Relaxed structures: amorphous C58Si32N10 at 2.310 g/cm³

A learned potential made each cell by melting and quenching, and DFT then relaxed it at 0 K.

A cell of the glass, at a fixed density (58 C, 10 N and 32 Si atoms), relaxed in r2SCAN+rVV10:
100
Lattice="10.765 0 0 0 10.765 0 0 0 10.765" pbc="T T T"
Si 3.385 3.886 0.131
Si 7.486 4.536 0.114
C 9.359 4.355 0.284
C 0.967 1.423 0.431
N 7.506 0.292 0.538
Si 1.193 3.237 0.537
Si 9.014 10.113 0.515
N 4.619 0.224 0.809
Si 4.397 7.665 0.926
C 1.475 0.184 1.128
Si 6.12 10.097 1.206
Si 7.065 6.397 1.641
C 9.242 4.53 1.724
Si 3.197 10.654 1.781
Si 9.907 6.598 1.911
C 3.32 8.803 1.936
C 7.726 4.698 2.035
N 8.376 7.345 2.24
N 9.545 9.913 2.197
C 5.371 6.657 2.329
Si 3.606 3.967 2.42
C 0.835 3.667 2.474
C 1.884 4.724 2.534
C 10.136 3.878 2.698
N 6.537 9.378 2.75
Si 0.48 10.456 2.74
Si 8.255 8.925 2.93
C 1.697 6.006 2.996
C 2.865 2.327 3.13
C 1.455 2.427 3.098
C 0.459 6.654 3.135
C 4.826 5.389 3.178
C 7.222 4.286 3.347
C 2.913 8.683 3.278
C 3.266 0.923 3.417
C 0.497 1.415 3.548
Si 5.585 8.065 3.629
C 9.47 3.145 3.699
C 1.653 9.294 3.743
C 6.003 4.749 3.956
C 8.112 3.444 4.116
Si 3.277 6.21 4.14
C 10.099 1.912 4.167
Si 0.499 7.955 4.408
C 3.795 8.063 4.352
C 3.4 0.479 4.742
C 8.517 8.786 4.704
C 9.877 8.946 4.986
C 6.498 7.682 5.227
C 9.485 1.194 5.253
C 7.636 2.851 5.311
C 5.876 4.556 5.365
Si 2.293 9.863 5.447
C 7.523 8.599 5.681
C 4.18 1.008 5.758
C 8.38 1.753 5.871
C 3.268 8.324 5.856
C 6.498 3.414 5.965
Si 1.966 6.813 5.968
Si 10.116 10.349 6.079
C 5.867 6.873 6.213
C 5.293 5.545 6.254
C 5.036 0.968 6.645
N 1.017 10.114 6.632
N 0.941 3.002 6.752
C 7.777 8.901 7.057
C 5.938 2.976 7.218
Si 0.123 6.488 7.28
C 5.817 7.648 7.435
C 8.688 10.064 7.398
Si 7.881 1.009 7.47
C 6.003 1.424 7.604
C 0.196 2.751 7.611
C 4.744 5.145 7.562
Si 4.034 7.96 7.595
Si 0.841 8.735 7.837
C 5.111 3.794 7.991
C 6.941 8.275 7.999
C 4.009 6.152 8.296
Si 9.658 9.491 8.848
N 8.436 1.879 8.918
C 3.477 9.296 8.885
C 5.607 1.114 9.112
C 2.137 9.223 9.142
Si 10.036 2.543 9.207
Si 0.745 5.828 9.487
Si 5.009 2.893 9.627
Si 7.129 7.864 9.878
Si 4.772 10.274 9.879
Si 3.227 6.058 10.024
Si 7.17 1.559 10.119
C 10.316 10.639 10.106
C 0.045 1.224 10.212
C 10.56 4.083 10.25
C 8.837 8.502 10.235
N 6.565 3.163 10.485
N 7.024 6.208 10.623
Si 1.055 9.587 10.643
Si 10.474 7.568 10.674
C 5.723 8.77 10.719

A cell of the glass, at a fixed density (58 C, 10 N and 32 Si atoms), relaxed in r2SCAN+rVV10:
100
Lattice="10.765 0 0 0 10.765 0 0 0 10.765" pbc="T T T"
C 3.221 10.594 0.032
C 8.202 1.775 0.06
C 3.977 9.427 0.178
C 4.116 5.127 0.433
C 6.015 2.888 0.483
C 9.102 3.874 0.638
Si 10.519 10.168 1.101
C 8.729 2.669 1.162
Si 4.041 3.351 1.24
C 8.764 6.286 1.245
Si 1.997 8.052 1.203
Si 2.346 0.801 1.399
C 3.924 8.505 1.368
N 8.759 9.956 1.444
N 2.457 2.62 1.491
C 9.092 4.999 1.558
N 0.67 8.916 1.643
Si 4.082 6.565 1.696
N 2.362 6.645 2.228
Si 6.538 2.548 2.288
N 6.134 10.277 2.526
C 5.922 0.887 2.63
C 8.347 2.701 2.671
Si 4.534 9.551 2.78
C 3.578 0.443 2.904
C 4.703 1.424 2.925
C 4.832 2.97 2.924
Si 7.806 9.984 2.864
Si 1.806 3.13 3.148
Si 8.045 6.868 3.112
Si 9.241 4.312 3.243
C 5.071 6.009 3.172
C 0.037 3.435 3.462
C 9.026 1.733 3.629
C 6.285 6.405 3.631
Si 2.05 6.031 3.734
C 8.259 8.509 3.826
C 8.686 0.43 3.935
N 2.707 4.463 3.862
C 10.317 2.214 4.007
Si 4.465 4.394 3.995
C 2.674 0.504 4.072
C 1.815 1.575 4.175
C 8.65 5.581 4.469
C 0.491 1.295 4.574
C 9.547 10.357 4.701
C 9.152 8.938 4.79
C 2.47 10.101 4.853
C 0.123 0.002 4.97
N 1.447 6.804 5.042
Si 4.089 9.121 4.971
Si 6.916 5.677 5.337
C 1.184 9.864 5.279
C 5.434 4.485 5.606
Si 0.819 8.212 5.852
C 9.745 8.181 5.923
C 4.569 7.652 6.042
C 6.055 3.294 6.126
Si 9.416 6.288 6.08
C 6.754 2.301 6.396
Si 4.15 5.814 6.468
Si 5.328 10.237 6.653
N 10.753 5.471 6.82
Si 1.699 6.062 6.862
Si 7.342 0.648 6.998
C 5.265 8.38 6.984
C 7.858 6.151 7.166
N 1.523 7.768 7.356
Si 9.167 9.528 7.354
Si 7.634 7.848 8.236
C 2.028 2.515 8.32
C 5.728 7.911 8.318
C 1.665 1.187 8.379
Si 10.624 4.904 8.442
C 4.704 10.758 8.387
C 2.112 3.732 8.464
C 7.72 5.472 8.497
Si 4.992 6.209 8.522
C 0.32 0.862 8.576
C 1.786 5.077 8.674
Si 1.553 8.702 8.817
C 10.568 10.202 8.76
Si 2.932 10.7 8.917
Si 6.359 0.727 9.119
C 10.104 1.844 9.14
C 9.962 3.287 9.066
C 6.473 5.196 9.075
C 8.988 5.457 9.482
Si 5.239 9.29 9.495
Si 2.979 6.04 9.77
C 9.651 10.429 9.944
C 9.261 1.101 9.974
C 9.269 4.075 10.003
C 8.237 7.74 10.017
N 6.705 10.024 10.034
C 2.051 7.583 10.196
C 6.888 1.957 10.444
C 8.696 6.574 10.546
Si 5.81 4.562 10.575
Si 8.207 9.46 10.649

A cell of the glass, at a fixed density (58 C, 10 N and 32 Si atoms), relaxed in r2SCAN+rVV10:
100
Lattice="10.765 0 0 0 10.765 0 0 0 10.765" pbc="T T T"
Si 7.332 2.466 0.15
C 3.502 9.176 0.063
Si 4.293 2.072 0.188
C 4.769 7.035 0.227
C 5.873 4.927 0.254
N 1.173 1.91 0.507
Si 10.325 6.938 0.451
C 2.765 10.165 0.738
Si 8.625 5.09 0.832
C 4.197 8.183 0.835
Si 6.813 10.298 0.805
C 6.969 4.177 0.942
C 1.199 6.343 0.911
C 5.971 1.332 0.968
C 5.222 5.937 0.983
C 9.914 3.882 1.125
Si 9.013 0.277 1.162
C 2.112 5.698 1.422
C 9.042 6.704 1.784
C 3.633 2.961 1.852
Si 1.892 2.098 2.1
C 4.1 8.185 2.218
C 2.735 10.195 2.192
Si 3.272 4.724 2.486
C 4.961 5.759 2.481
Si 5.304 2.211 2.589
Si 6.367 4.294 2.748
C 8.382 7.391 2.749
Si 7.165 8.822 2.689
C 9.617 0.433 2.838
Si 10.089 3.626 2.823
C 3.234 9.043 2.87
C 2.418 0.573 2.953
C 4.7 7.177 3.194
N 0.781 2.804 3.266
N 7.597 4.786 3.839
C 6.006 7.817 3.886
C 9.16 0.277 3.982
C 5.166 0.975 3.954
C 8.927 4.136 4.082
N 2.379 4.719 4.07
Si 7.478 6.538 4.179
C 2.871 8.433 4.151
C 3.615 7.274 4.27
C 6.113 0.101 4.415
Si 3.407 0.913 4.5
Si 1.566 3.254 4.729
C 1.84 8.812 5.121
N 3.037 2.456 5.242
Si 2.979 5.885 5.181
Si 5.904 9.207 5.237
Si 7.84 0.316 5.254
Si 9.191 3.472 5.748
C 1.667 10.055 5.825
C 2.998 10.585 5.939
C 1.18 7.882 5.995
N 7.541 9.479 5.989
N 0.274 3.096 6.121
N 4.207 5.118 6.085
C 1.556 6.552 6.159
C 8.166 1.872 6.301
Si 7.522 6.213 6.521
Si 3.842 3.447 6.571
C 4.656 9.099 6.654
C 0.8 9.956 6.945
C 0.368 8.59 7.008
C 8.257 4.538 7.096
C 0.879 5.783 7.133
Si 5.232 6.139 7.069
C 3.68 10.067 7.101
Si 8.19 8.461 7.229
N 5.335 2.964 7.259
Si 7.091 3.004 7.346
C 8.98 1.144 7.384
C 4.728 7.951 7.429
Si 10.62 1.831 7.647
Si 1.223 4.032 7.683
C 10.476 6.282 7.673
C 10.151 7.722 7.712
N 2.733 3.433 7.813
C 0.941 0.324 7.947
C 3.111 10.027 8.418
Si 9.476 4.906 8.507
C 2.034 0.208 8.767
C 10.663 3.392 8.831
C 4.406 8.078 8.806
C 5.174 5.82 8.901
Si 8.104 0.902 9.009
Si 5.297 3.012 9.027
C 7.957 8.974 9.022
C 7.026 2.386 9.105
C 3.691 9.154 9.372
Si 9.241 7.73 9.457
C 5.581 4.736 9.637
C 4.841 6.991 9.597
C 7.393 10.028 9.689
C 9.098 5.93 10.014
Si 2.334 0.895 10.471
C 9.084 1.486 10.605
Si 10.52 2.751 10.632

A cell of the glass, at a fixed density (58 C, 10 N and 32 Si atoms), relaxed in r2SCAN+rVV10:
100
Lattice="10.765 0 0 0 10.765 0 0 0 10.765" pbc="T T T"
C 0.835 8.155 0.126
Si 0.248 4.565 0.171
C 1.223 9.475 0.209
C 1.492 10.732 0.181
C 7.213 1.433 0.268
Si 3.776 3.162 0.315
N 9.764 1.263 0.354
C 1.285 3.004 0.391
Si 8.571 0.032 0.466
Si 8.778 2.673 0.658
C 7.098 5.716 0.684
C 5.789 6.123 0.657
Si 0.521 1.414 1.07
N 2.383 3.537 1.259
C 6.237 1.219 1.403
C 9.341 7.352 1.561
N 0.695 5.436 1.664
C 5.148 6.982 1.721
Si 0.344 7.097 1.879
N 8.255 10.07 2.011
Si 8.104 6.023 2.144
Si 4.928 2.099 2.332
C 3.816 7.097 2.278
C 8.99 3.245 2.404
C 5.972 7.931 2.402
Si 2.043 4.675 2.516
Si 6.759 10.726 2.618
C 3.354 8.355 2.69
C 5.551 9.27 2.654
C 4.169 9.51 2.732
Si 8.59 8.563 2.771
C 0.213 1.849 2.863
C 8.619 4.454 3.014
C 3.322 1.235 3.056
C 3.299 5.952 3.109
C 7.185 7.322 3.136
C 0.879 7.993 3.326
C 2.097 8.658 3.322
C 3.323 10.639 3.253
C 9.868 2.548 3.355
Si 1.763 2.029 3.849
C 2.174 9.975 3.885
N 1.873 3.757 4.001
C 6.531 0.68 4.313
C 5.624 1.773 4.293
C 8.888 4.375 4.447
N 9.03 8.884 4.437
C 3.537 5.97 4.488
C 6.87 6.829 4.521
C 9.611 3.183 4.704
Si 10.753 8.831 4.71
C 1.121 10.412 4.721
C 0.964 0.991 5.184
Si 2.89 4.348 5.22
C 6.261 7.736 5.417
C 5.002 2.101 5.536
Si 7.862 5.522 5.52
C 6.766 10.652 5.476
Si 7.7 9.053 5.596
C 3.966 6.803 5.657
C 4.211 3.265 5.843
C 9.733 2.48 5.983
C 10.688 1.382 6.159
C 5.1 7.46 6.216
Si 0.405 7.352 6.509
C 5.943 0.097 6.592
C 5.065 1.181 6.613
Si 2.595 6.527 6.91
C 8.749 2.728 7.034
C 3.999 3.769 7.105
Si 7.311 3.985 7.137
C 2.716 4.625 7.141
N 8.362 8.637 7.185
C 10.569 0.55 7.323
Si 8.997 6.976 7.445
Si 1.471 8.954 7.716
C 1.013 10.659 7.944
C 9.308 0.536 7.989
C 8.495 1.683 7.959
Si 4.829 7.83 8.171
Si 4.297 1.37 8.345
Si 5.99 10.148 8.347
C 4.637 3.354 8.424
C 2.893 7.764 8.393
C 6.173 3.314 8.455
Si 8.361 9.793 8.512
C 6.796 4.688 8.844
Si 2.322 4.26 8.942
Si 6.963 1.747 9.147
Si 2.033 0.872 9.191
C 8.99 6.684 9.25
C 4.108 4.304 9.54
Si 5.342 5.755 9.548
Si 1.669 7.105 9.631
N 1.24 5.439 9.7
C 2 2.62 9.838
Si 8.153 5.243 9.955
N 8.827 9.436 10.151
N 9.366 4.106 10.531
Si 9.447 7.868 10.519
